Relaxed structures: In0.8125Al0.0625Ga0.125As/In0.375Ga0.625As on InP(001)

Each layer is strained to the substrate's lattice, and an alloy is one quasirandom cell.

A superlattice of the two layers (Al2As48Ga18In28), relaxed in r2SCAN:
96
Lattice="8.3226 0 0 0 8.3226 0 0 0 35.6281" pbc="T T T"
Ga 4.181 4.189 0.802
In 8.302 4.193 0.761
In 4.181 8.284 0.765
In 8.297 8.277 0.752
As 2.167 4.203 2.214
As 6.156 4.092 2.294
As 2.073 8.278 2.289
As 6.244 0.075 2.37
In 2.089 2.096 3.77
Al 6.225 2.097 3.771
In 6.229 6.226 3.828
In 2.096 6.22 3.877
As 4.26 2.081 5.248
As 8.218 2.094 5.23
As 4.186 6.243 5.429
As 8.3 6.237 5.406
In 4.197 0.057 6.912
In 8.279 0.057 6.909
In 4.2 4.107 6.908
In 8.281 4.11 6.905
As 2.086 0.009 8.441
As 2.08 4.148 8.419
As 6.241 4.057 8.538
As 6.228 0.105 8.559
In 2.098 2.092 10.004
Ga 6.227 2.095 10.007
In 2.105 6.226 10.012
In 6.228 6.23 10.007
As 8.223 2.079 11.425
As 4.261 2.159 11.499
As 4.181 6.151 11.633
As 8.316 6.249 11.558
Ga 4.209 4.108 13.015
In 4.203 0.041 13.06
In 8.275 0.052 13.066
In 8.284 4.115 13.054
As 2.201 4.107 14.43
As 2.08 0.036 14.568
As 6.126 4.04 14.57
As 6.237 0.122 14.708
In 2.126 6.192 16.008
In 2.121 2.118 16.132
Al 6.199 2.122 16.137
In 6.204 6.203 16.056
As 0.016 6.136 17.538
As 8.225 2.198 17.558
As 4.256 2.081 17.681
As 4.153 6.241 17.656
Ga 4.174 4.189 19.021
Ga 8.308 4.194 19.004
Ga 4.176 8.291 19.033
In 8.31 8.306 19.009
As 2.079 4.231 20.36
As 6.242 4.257 20.391
As 2.184 8.241 20.466
As 6.139 8.223 20.496
In 2.12 2.111 21.904
In 6.203 2.114 21.904
Ga 2.114 6.2 21.86
Ga 6.208 6.203 21.898
As 0.008 6.236 23.207
As 4.153 6.135 23.324
As 0 2.073 23.393
As 4.161 2.188 23.513
In 0.003 4.203 24.873
Ga 4.159 4.205 24.886
In 0.002 8.27 24.877
In 4.159 8.28 24.881
As 2.182 4.181 26.354
As 6.141 4.183 26.351
As 2.08 8.318 26.463
As 6.242 8.317 26.46
Ga 2.114 2.119 27.767
Ga 6.209 2.119 27.767
Ga 2.113 6.218 27.755
Ga 6.209 6.218 27.756
As 0.001 6.15 29.043
As 0.002 2.188 29.1
As 4.16 6.245 29.144
As 4.159 2.081 29.202
Ga 0.002 4.206 30.519
Ga 4.159 4.2 30.531
In 0.003 8.296 30.55
Ga 4.159 8.283 30.553
As 6.241 4.249 31.88
As 2.082 4.257 31.893
As 2.191 8.222 32.015
As 6.133 8.228 32.002
In 2.124 2.118 33.412
In 6.199 2.118 33.409
Ga 2.121 6.196 33.427
Ga 6.206 6.194 33.393
As 8.306 6.23 34.729
As 8.322 2.076 34.891
As 4.185 6.121 34.863
As 4.162 2.192 35.025
